Relaxed structures from a DFT study of a free-standing (001) film of 2 cation layers cut from monoclinic (P21/c) ZrO2; with 2 H2O taken up on each face per 27 Å² cell

They can include metastable forms, forms that only their symmetry keeps from distorting, and reference structures, such as a clean host or a free molecule. Many lattices were held, and may come from another functional. Learned potentials proposed many of the starting structures, and made any amorphous part.

A film (8 H, 12 O and 4 Zr atoms), relaxed in r2SCAN+rVV10:
24
Lattice="5.1297 0 0 0 5.2336 0 0 0 21.1" pbc="T T F"
O 2.292 1.226 7.025
H 4.325 3.993 7.043
H 1.326 1.338 7.116
H 2.694 2.112 7.111
O 3.89 3.762 7.869
O 4.729 1.191 8.193
H 0.622 5.137 8.445
O 1.256 4.415 8.71
Zr 3.124 0.255 9.017
Zr 0.096 2.753 9.421
O 1.893 1.799 9.689
O 3.673 3.966 10.386
O 4.14 1.252 10.713
O 0.79 3.418 11.411
Zr 2.586 2.464 11.678
Zr 4.689 4.964 12.082
O 1.428 0.802 12.389
H 2.061 0.08 12.655
O 3.084 4.026 12.906
O 3.923 1.456 13.23
H 5.119 3.107 13.99
H 1.358 3.881 13.985
H 3.489 1.223 14.057
O 0.391 3.993 14.075

A film (8 H, 12 O and 4 Zr atoms), relaxed in r2SCAN+rVV10:
24
Lattice="5.1297 0 0 0 5.2336 0 0 0 21.1" pbc="T T F"
O 2.297 1.23 7.015
H 4.327 3.994 7.029
H 1.331 1.344 7.107
H 2.7 2.115 7.104
O 3.892 3.763 7.855
O 4.731 1.197 8.188
H 0.632 5.144 8.422
O 1.262 4.415 8.68
Zr 3.132 0.246 9.01
Zr 0.087 2.774 9.408
O 1.892 1.791 9.683
O 3.698 3.995 10.391
O 4.156 1.275 10.703
O 0.825 3.458 11.373
Zr 2.542 2.361 11.664
Zr 4.828 5.033 12.051
O 1.424 0.817 12.336
H 2.388 4.797 12.737
O 3.024 4.05 12.945
O 3.938 1.488 13.242
H 4.983 3.034 13.924
H 3.456 1.205 14.026
H 1.236 3.764 14.085
O 0.277 3.912 14.057

A film (8 H, 12 O and 4 Zr atoms), relaxed in r2SCAN+rVV10:
24
Lattice="5.1297 0 0 0 5.2336 0 0 0 21.1" pbc="T T F"
O 2.405 1.293 7.03
H 1.446 1.443 7.006
H 4.361 4.014 7.065
H 2.829 2.17 7.16
O 3.878 3.729 7.848
O 4.789 1.172 8.144
H 0.3 0.43 8.349
O 1.265 4.399 8.741
Zr 2.992 0.168 9.043
Zr 0.133 2.87 9.425
O 1.863 1.755 9.716
O 3.681 3.972 10.406
O 4.14 1.251 10.694
O 0.829 3.468 11.383
Zr 2.558 2.353 11.675
Zr 4.829 5.055 12.057
O 1.426 0.824 12.358
H 2.391 4.793 12.75
O 3.032 4.051 12.955
O 3.943 1.493 13.252
H 4.992 3.053 13.94
H 3.46 1.209 14.035
H 1.245 3.78 14.094
O 0.286 3.93 14.07
